Relaxed structures from a DFT study of Sn on Ge's site at the 90° Shockley partial in Ge (Fd-3m)

They can include metastable forms and reference structures, such as a clean host or a free molecule. Learned potentials proposed many of the starting structures, and made any amorphous part.

The defect in the dipole's cell (Ge575Sn, charge +2), relaxed in r2SCAN:
576
Lattice="19.6782 -19.7375 0.0104 21.9969 19.7375 -0.0297 0 0 16.0607" pbc="T T T"
Ge 20.505 -16.855 0.017
Ge 22.79 -16.02 0.016
Ge 15.734 -13.565 0.013
Ge 22.693 -13.558 0.01
Ge 18.052 -12.738 0.014
Ge 24.974 -12.696 0.008
Ge 11.01 -10.295 0.017
Ge 18.019 -10.269 0.01
Ge 24.946 -10.25 0.004
Ge 20.341 -9.453 0.007
Ge 20.373 -6.987 0.009
Ge 27.268 -6.994 -0.005
Ge 15.731 -6.162 0.003
Ge 22.696 -6.166 0.003
Ge 29.577 -6.196 0.016
Ge 8.618 -6.142 0.012
Ge 29.61 -3.75 0.025
Ge 8.534 -3.666 0.002
Ge 15.834 -3.691 0.006
Ge 22.805 -3.701 0.005
Ge 3.836 -2.878 0.024
Ge 18.204 -2.883 0.003
Ge 25.136 -2.88 -0.006
Ge 18.521 -0.429 0.012
Ge 1.132 0.413 0.033
Ge 20.853 0.412 -0.009
Ge 35.55 2.817 0.017
Ge 7.675 2.917 -0.002
Ge 21.144 2.868 0.007
Ge 14.361 3.016 0.019
Ge 23.485 3.699 0.008
Ge 37.845 3.705 0.004
Ge 16.663 3.76 0.005
Ge 30.656 6.089 0.013
Ge 16.727 6.198 0.008
Ge 23.615 6.164 0.001
Ge 33.002 6.937 -0.008
Ge 19.032 7.001 0
Ge 25.957 6.972 0
Ge 25.989 9.445 0
Ge 12.161 9.455 -0.013
Ge 19.055 9.452 0.003
Ge 14.463 10.25 0.023
Ge 21.359 10.277 -0.005
Ge 28.316 10.276 0.02
Ge 21.323 12.739 -0.007
Ge 28.293 12.751 0.003
Ge 16.727 13.499 -0.014
Ge 23.629 13.562 -0.008
Ge 23.528 16.025 -0.011
Ge 18.901 16.829 -0.013
Ge 3.496 -0.412 0.085
Ge 7.954 0.448 0.075
Ge 30.633 3.582 0.065
Ge 14.436 12.684 0.055
Ge 31.923 -2.999 0.159
Ge 13.928 0.639 0.277
Ge 32.49 -0.664 0.701
Ge 11.606 0.646 1.308
Ge 34.803 -0.642 1.731
Ge 11.044 2.998 1.844
Ge 12.2 -6.085 1.945
Ge 12.236 -3.58 1.878
Ge 24.34 0.404 1.935
Ge 8.719 7.065 1.94
Ge 17.056 -16.855 2.028
Ge 19.349 -16.017 2.028
Ge 19.232 -13.556 2.019
Ge 26.124 -13.526 2
Ge 14.505 -12.797 2.019
Ge 21.536 -12.734 2.016
Ge 14.501 -10.299 2.011
Ge 21.5 -10.273 2.012
Ge 28.377 -10.25 1.983
Ge 16.839 -9.466 2.019
Ge 30.693 -9.498 2.003
Ge 9.842 -9.437 2.027
Ge 23.804 -9.442 2.012
Ge 30.684 -7.078 2.008
Ge 16.874 -6.985 2.023
Ge 23.833 -6.986 2.011
Ge 9.847 -6.927 2.015
Ge 19.217 -6.173 2.017
Ge 26.143 -6.171 2.003
Ge 5.038 -3.684 2.039
Ge 19.327 -3.703 2.023
Ge 26.236 -3.715 2.005
Ge 35.226 -3.031 2.012
Ge 21.675 -2.878 2.009
Ge 28.549 -2.914 2.041
Ge 7.362 -2.827 2.046
Ge 14.678 -2.819 1.99
Ge 28.81 -0.452 1.956
Ge 21.969 -0.42 1.991
Ge 17.49 0.418 2.042
Ge 39.374 0.415 1.99
Ge 4.268 2.888 2.016
Ge 17.716 2.877 2.02
Ge 24.661 2.859 1.993
Ge 34.177 3.529 2.001
Ge 27.056 3.644 1.985
Ge 20.035 3.7 2.015
Ge 6.514 3.767 1.982
Ge 13.274 3.894 1.999
Ge 27.134 6.127 1.997
Ge 34.162 6.051 1.993
Ge 20.152 6.161 2.01
Ge 13.302 6.3 2.013
Ge 29.495 6.921 2.036
Ge 15.613 7.029 2.015
Ge 22.471 6.991 2.006
Ge 29.511 9.428 2.016
Ge 15.616 9.458 2.026
Ge 22.507 9.456 2.007
Ge 17.911 10.274 2.01
Ge 24.828 10.277 2.004
Ge 17.871 12.721 2.009
Ge 24.803 12.747 2.003
Ge 20.161 13.551 2.002
Ge 27.121 13.585 2.009
Ge 20.056 16.005 1.994
Ge 22.339 16.844 1.995
Ge 22.021 19.309 2.004
Ge 32.976 -6.292 2.103
Ge 15.178 -0.388 2.089
Ge 4.674 0.434 2.09
Ge 31.715 2.76 2.13
Ge 32.959 -3.87 2.164
Ge 7.087 -0.356 2.2
Ge 31.104 0.35 2.419
Ge 11.742 -0.36 3.609
Ge 35.765 0.349 3.83
Ge 11.133 -2.768 3.912
Ge 38.178 -0.44 3.939
Ge 27.666 0.378 3.935
Ge 9.892 3.851 3.866
Ge 9.874 6.275 3.925
Ge 20.519 -16.85 4.033
Ge 22.8 -16.013 4.034
Ge 15.726 -13.584 4.021
Ge 22.689 -13.558 4.024
Ge 18.046 -12.753 4.023
Ge 24.979 -12.73 4.018
Ge 11.008 -10.305 4.029
Ge 18.019 -10.283 4.022
Ge 24.938 -10.283 4.016
Ge 20.34 -9.463 4.019
Ge 27.232 -9.469 3.998
Ge 13.335 -9.432 4.01
Ge 20.375 -6.997 4.019
Ge 27.233 -7.039 4.009
Ge 13.352 -6.927 3.987
Ge 29.545 -6.31 4.012
Ge 22.694 -6.169 4.016
Ge 8.687 -6.057 4.033
Ge 15.712 -6.134 4.028
Ge 29.57 -3.904 4.025
Ge 36.338 -3.778 4.046
Ge 15.789 -3.652 4.037
Ge 22.802 -3.708 4.014
Ge 8.674 -3.535 4.026
Ge 3.807 -2.885 4.034
Ge 18.182 -2.868 4.03
Ge 25.123 -2.886 4.007
Ge 3.479 -0.42 4.04
Ge 25.352 -0.427 3.982
Ge 1.154 0.422 4.014
Ge 20.873 0.411 4.033
Ge 28.165 2.811 4.034
Ge 35.491 2.821 3.98
Ge 14.292 2.905 3.984
Ge 21.168 2.869 4.015
Ge 7.624 3.017 4.017
Ge 16.602 3.707 4.019
Ge 23.516 3.694 4.001
Ge 37.814 3.682 3.99
Ge 16.703 6.162 4.022
Ge 23.629 6.165 4.008
Ge 32.999 6.922 4.011
Ge 19.013 6.978 4.014
Ge 25.972 6.978 4.002
Ge 12.164 7.067 4.017
Ge 19.043 9.433 4.014
Ge 12.155 9.486 4.022
Ge 26.009 9.46 4.006
Ge 14.472 10.234 4.042
Ge 21.347 10.267 4.014
Ge 28.346 10.294 4.015
Ge 21.313 12.728 4.011
Ge 28.344 12.792 4.007
Ge 16.725 13.515 4.027
Ge 23.617 13.551 4.008
Ge 23.509 16.012 4.002
Ge 18.906 16.842 4
Ge 18.502 -0.412 4.089
Ge 14.034 0.443 4.067
Ge 30.609 3.574 4.149
Ge 30.646 6.08 4.08
Ge 14.454 12.656 4.075
Ge 31.802 -3.011 4.18
Ge 8.051 0.629 4.302
Ge 31.238 -0.659 4.719
Ge 10.361 0.636 5.343
Ge 28.916 -0.649 5.747
Ge 39.355 0.406 5.943
Ge 10.924 2.978 5.874
Ge 17.025 -16.865 6.029
Ge 19.328 -16.031 6.036
Ge 19.221 -13.567 6.035
Ge 26.123 -13.511 6.041
Ge 14.552 -12.745 6.028
Ge 21.527 -12.746 6.033
Ge 14.525 -10.265 6.015
Ge 21.489 -10.284 6.03
Ge 28.385 -10.26 6.002
Ge 16.857 -9.45 6.026
Ge 23.793 -9.461 6.022
Ge 30.687 -9.466 6.038
Ge 9.84 -9.444 6.037
Ge 16.889 -6.979 6.024
Ge 23.814 -7.01 6.025
Ge 30.68 -7.045 6.043
Ge 9.847 -6.939 6.035
Ge 19.229 -6.171 6.025
Ge 26.119 -6.208 6.016
Ge 12.194 -6.093 6.011
Ge 26.181 -3.77 6.02
Ge 5.021 -3.706 6.03
Ge 19.342 -3.707 6.025
Ge 12.223 -3.591 5.986
Ge 28.484 -3.027 6.006
Ge 21.687 -2.878 6.022
Ge 35.172 -2.927 6.028
Ge 7.325 -2.822 6.022
Ge 34.893 -0.457 5.951
Ge 21.986 -0.423 6.034
Ge 24.32 0.419 6.012
Ge 4.273 2.9 6.032
Ge 17.703 2.87 6.028
Ge 24.636 2.874 6.022
Ge 13.234 3.739 6.001
Ge 20.032 3.692 6.015
Ge 27.009 3.684 6.019
Ge 34.317 3.661 6.023
Ge 6.526 3.79 6.046
Ge 34.23 6.138 6.013
Ge 13.27 6.185 6.01
Ge 20.149 6.157 6.021
Ge 27.116 6.155 6.021
Ge 8.735 7.044 5.959
Ge 15.578 6.983 6.031
Ge 22.473 6.981 6.015
Ge 15.599 9.424 6.048
Ge 22.506 9.447 6.017
Ge 29.501 9.453 6.031
Ge 17.902 10.241 6.022
Ge 24.828 10.264 6.015
Ge 17.875 12.686 6.019
Ge 24.797 12.734 6.012
Ge 20.156 13.551 6.016
Ge 27.114 13.566 6.011
Ge 20.061 16.013 6.011
Ge 22.346 16.848 6.011
Ge 22.041 19.318 5.984
Ge 32.983 -6.278 6.085
Ge 32.957 -3.858 6.135
Ge 14.633 -2.819 6.069
Ge 6.807 -0.384 6.133
Ge 4.505 0.431 6.072
Ge 17.318 0.424 6.096
Ge 31.991 2.796 6.121
Ge 29.469 6.963 6.054
Ge 14.894 -0.35 6.205
Ge 32.614 0.382 6.431
Ge 10.231 -0.391 7.623
Ge 27.946 0.339 7.848
Ge 10.858 -2.803 7.919
Ge 36.043 0.375 7.923
Ge 9.894 3.839 7.915
Ge 20.504 -16.855 8.047
Ge 22.789 -16.02 8.047
Ge 15.734 -13.565 8.042
Ge 22.692 -13.559 8.041
Ge 18.052 -12.739 8.044
Ge 24.974 -12.696 8.039
Ge 11.01 -10.296 8.047
Ge 18.019 -10.269 8.04
Ge 24.946 -10.251 8.034
Ge 13.345 -9.456 8.025
Ge 20.341 -9.453 8.037
Ge 27.249 -9.436 8.009
Ge 13.378 -6.968 8.002
Ge 20.372 -6.987 8.039
Ge 27.268 -6.995 8.024
Ge 15.73 -6.162 8.033
Ge 22.696 -6.166 8.033
Ge 29.576 -6.197 8.045
Ge 8.618 -6.142 8.04
Ge 36.324 -3.799 8.012
Ge 8.534 -3.666 8.031
Ge 15.833 -3.692 8.035
Ge 22.804 -3.701 8.035
Ge 18.204 -2.883 8.032
Ge 25.136 -2.881 8.025
Ge 18.52 -0.429 8.04
Ge 25.52 -0.434 7.957
Ge 38.345 -0.438 7.986
Ge 20.852 0.412 8.017
Ge 28.209 2.808 7.986
Ge 35.545 2.817 8.022
Ge 7.676 2.917 8.029
Ge 21.145 2.868 8.027
Ge 14.361 3.016 8.049
Ge 30.626 3.581 8.041
Ge 23.485 3.7 8.02
Ge 37.841 3.706 8.019
Ge 16.663 3.76 8.035
Ge 30.654 6.088 8.045
Ge 16.727 6.198 8.039
Ge 23.614 6.164 8.029
Ge 9.867 6.261 7.969
Ge 33.001 6.936 8.017
Ge 12.168 7.034 8.012
Ge 19.032 7.001 8.03
Ge 25.957 6.972 8.031
Ge 25.989 9.445 8.028
Ge 12.161 9.456 8.018
Ge 19.055 9.452 8.034
Ge 21.359 10.277 8.025
Ge 28.317 10.274 8.033
Ge 21.323 12.739 8.024
Ge 28.294 12.749 8.024
Ge 16.726 13.502 8.016
Ge 23.629 13.561 8.021
Ge 23.528 16.025 8.02
Ge 18.899 16.829 8.016
Ge 29.611 -3.752 8.053
Ge 3.836 -2.878 8.054
Ge 3.496 -0.413 8.115
Ge 1.132 0.413 8.063
Ge 7.954 0.448 8.106
Ge 14.463 10.25 8.054
Ge 14.436 12.683 8.087
Ge 31.926 -3.005 8.175
Ge 13.928 0.639 8.307
Ge 32.489 -0.669 8.701
Ge 11.607 0.646 9.338
Ge 34.797 -0.638 9.753
Ge 12.237 -3.578 9.908
Ge 11.045 2.999 9.875
Ge 19.23 -13.558 10.049
Ge 26.124 -13.526 10.031
Ge 14.504 -12.796 10.049
Ge 21.535 -12.735 10.046
Ge 14.502 -10.298 10.041
Ge 21.499 -10.274 10.042
Ge 28.377 -10.249 10.014
Ge 16.839 -9.466 10.049
Ge 30.693 -9.497 10.034
Ge 23.803 -9.443 10.042
Ge 30.684 -7.077 10.039
Ge 23.832 -6.987 10.041
Ge 9.849 -6.924 10.043
Ge 19.217 -6.173 10.047
Ge 26.143 -6.173 10.032
Ge 12.202 -6.082 9.975
Ge 26.236 -3.718 10.035
Ge 35.224 -3.026 10.041
Ge 21.672 -2.879 10.038
Ge 14.68 -2.818 10.02
Ge 28.809 -0.454 9.985
Ge 21.963 -0.421 10.019
Ge 24.332 0.401 9.962
Ge 39.369 0.415 10.019
Ge 31.778 2.721 10.045
Ge 4.266 2.887 10.048
Ge 17.72 2.877 10.048
Ge 24.637 2.86 10.011
Ge 34.203 3.526 10.011
Ge 27.02 3.644 10.002
Ge 20.04 3.7 10.041
Ge 6.513 3.767 10.014
Ge 13.275 3.894 10.03
Ge 27.132 6.13 10.029
Ge 34.16 6.053 10.021
Ge 20.152 6.16 10.039
Ge 13.302 6.3 10.043
Ge 15.614 7.03 10.046
Ge 22.471 6.99 10.035
Ge 8.719 7.065 9.971
Ge 29.506 9.449 10.034
Ge 22.508 9.456 10.037
Ge 17.911 10.274 10.04
Ge 24.829 10.278 10.034
Ge 17.871 12.722 10.038
Ge 24.803 12.748 10.033
Ge 20.16 13.551 10.032
Ge 27.123 13.581 10.035
Ge 20.055 16.006 10.023
Ge 22.337 16.844 10.025
Ge 22.018 19.309 10.034
Ge 17.045 -16.856 10.053
Ge 19.342 -16.018 10.056
Ge 9.843 -9.432 10.055
Ge 16.874 -6.984 10.053
Ge 32.974 -6.286 10.133
Ge 5.039 -3.687 10.067
Ge 19.326 -3.703 10.052
Ge 28.55 -2.917 10.07
Ge 7.362 -2.828 10.076
Ge 15.179 -0.387 10.118
Ge 4.673 0.433 10.121
Ge 17.492 0.419 10.071
Ge 29.487 6.954 10.053
Ge 15.616 9.459 10.058
Ge 32.955 -3.862 10.192
Ge 7.087 -0.357 10.23
Ge 31.113 0.336 10.426
Ge 11.743 -0.359 11.64
Ge 11.134 -2.767 11.943
Ge 35.759 0.346 11.86
Ge 9.892 3.851 11.896
Ge 24.978 -12.73 12.049
Ge 24.937 -10.283 12.046
Ge 20.338 -9.465 12.049
Ge 27.232 -9.468 12.029
Ge 13.344 -9.418 12.04
Ge 20.371 -7.001 12.05
Ge 27.234 -7.038 12.04
Ge 13.357 -6.917 12.018
Ge 29.546 -6.308 12.043
Ge 22.69 -6.175 12.046
Ge 22.793 -3.716 12.044
Ge 25.112 -2.901 12.037
Ge 25.328 -0.448 12.01
Ge 38.174 -0.441 11.968
Ge 27.634 0.342 11.961
Ge 1.151 0.422 12.044
Ge 35.487 2.817 12.014
Ge 14.296 2.905 12.014
Ge 21.166 2.869 12.046
Ge 7.624 3.017 12.047
Ge 16.607 3.706 12.05
Ge 23.512 3.695 12.032
Ge 37.809 3.681 12.02
Ge 23.627 6.165 12.038
Ge 9.874 6.276 11.955
Ge 19.014 6.978 12.044
Ge 25.969 6.981 12.032
Ge 33.016 6.954 12.04
Ge 12.164 7.068 12.048
Ge 19.044 9.433 12.043
Ge 26.009 9.463 12.036
Ge 21.348 10.266 12.044
Ge 28.345 10.3 12.045
Ge 21.314 12.728 12.041
Ge 28.343 12.796 12.038
Ge 23.618 13.551 12.038
Ge 23.508 16.012 12.032
Ge 18.905 16.843 12.03
Ge 20.513 -16.851 12.063
Ge 22.795 -16.013 12.064
Ge 15.724 -13.586 12.051
Ge 22.688 -13.558 12.055
Ge 18.044 -12.754 12.054
Ge 11.021 -10.283 12.059
Ge 18.017 -10.285 12.052
Ge 8.688 -6.055 12.063
Ge 15.716 -6.129 12.058
Ge 29.572 -3.902 12.056
Ge 36.337 -3.778 12.074
Ge 15.791 -3.648 12.067
Ge 8.675 -3.534 12.056
Ge 3.808 -2.887 12.064
Ge 18.183 -2.866 12.061
Ge 3.478 -0.422 12.07
Ge 18.502 -0.411 12.119
Ge 14.036 0.443 12.097
Ge 20.872 0.411 12.064
Ge 28.038 2.767 12.059
Ge 16.704 6.162 12.053
Ge 30.647 6.203 12.108
Ge 12.155 9.487 12.053
Ge 14.471 10.239 12.073
Ge 14.451 12.662 12.106
Ge 16.725 13.516 12.056
Ge 31.801 -3.001 12.212
Sn 30.597 3.562 12.197
Ge 8.051 0.628 12.333
Ge 31.24 -0.643 12.749
Ge 10.362 0.636 13.374
Ge 28.914 -0.643 13.776
Ge 10.925 2.978 13.904
Ge 14.526 -10.263 14.045
Ge 28.385 -10.259 14.032
Ge 26.12 -6.207 14.047
Ge 12.195 -6.09 14.042
Ge 12.224 -3.588 14.018
Ge 28.486 -3.023 14.037
Ge 34.906 -0.467 13.988
Ge 24.315 0.417 14.043
Ge 39.352 0.406 13.974
Ge 13.235 3.739 14.031
Ge 20.036 3.692 14.05
Ge 34.229 6.143 14.047
Ge 13.27 6.185 14.04
Ge 27.115 6.157 14.049
Ge 8.734 7.045 13.989
Ge 22.473 6.98 14.047
Ge 22.507 9.446 14.049
Ge 24.829 10.265 14.046
Ge 17.875 12.686 14.048
Ge 24.797 12.734 14.043
Ge 20.156 13.551 14.046
Ge 27.115 13.563 14.044
Ge 20.061 16.013 14.042
Ge 22.346 16.848 14.041
Ge 22.039 19.318 14.015
Ge 17.018 -16.865 14.064
Ge 19.323 -16.032 14.068
Ge 19.22 -13.568 14.065
Ge 26.123 -13.51 14.071
Ge 14.552 -12.744 14.059
Ge 21.526 -12.746 14.063
Ge 21.489 -10.285 14.061
Ge 23.793 -9.461 14.053
Ge 30.687 -9.464 14.068
Ge 9.841 -9.439 14.07
Ge 16.858 -9.45 14.057
Ge 16.889 -6.978 14.055
Ge 23.814 -7.01 14.056
Ge 30.681 -7.042 14.074
Ge 9.848 -6.935 14.067
Ge 32.981 -6.268 14.117
Ge 19.229 -6.171 14.056
Ge 26.182 -3.769 14.05
Ge 5.021 -3.707 14.061
Ge 19.341 -3.707 14.057
Ge 21.685 -2.879 14.053
Ge 35.178 -2.933 14.062
Ge 7.325 -2.822 14.053
Ge 14.634 -2.817 14.1
Ge 21.984 -0.423 14.066
Ge 4.504 0.43 14.102
Ge 17.32 0.424 14.128
Ge 4.272 2.9 14.061
Ge 17.706 2.87 14.06
Ge 24.614 2.875 14.065
Ge 26.975 3.683 14.063
Ge 34.346 3.664 14.077
Ge 6.525 3.79 14.076
Ge 20.15 6.157 14.052
Ge 15.579 6.984 14.061
Ge 29.461 6.997 14.098
Ge 15.599 9.425 14.077
Ge 29.495 9.476 14.074
Ge 17.902 10.241 14.052
Ge 32.954 -3.845 14.172
Ge 6.806 -0.384 14.162
Ge 14.896 -0.349 14.236
Ge 32.062 2.753 14.27
Ge 32.631 0.348 14.489
Ge 10.231 -0.391 15.653
Ge 10.858 -2.803 15.95
Ge 27.946 0.343 15.879
Ge 9.893 3.839 15.944
Ge 27.249 -9.436 16.04
Ge 13.378 -6.967 16.033
Ge 36.327 -3.803 16.045
Ge 25.521 -0.433 15.987
Ge 38.348 -0.439 16.019
Ge 36.047 0.374 15.962
Ge 28.214 2.81 16.012
Ge 9.867 6.261 15.999
Ge 12.168 7.034 16.042
Ge 13.346 -9.456 16.055
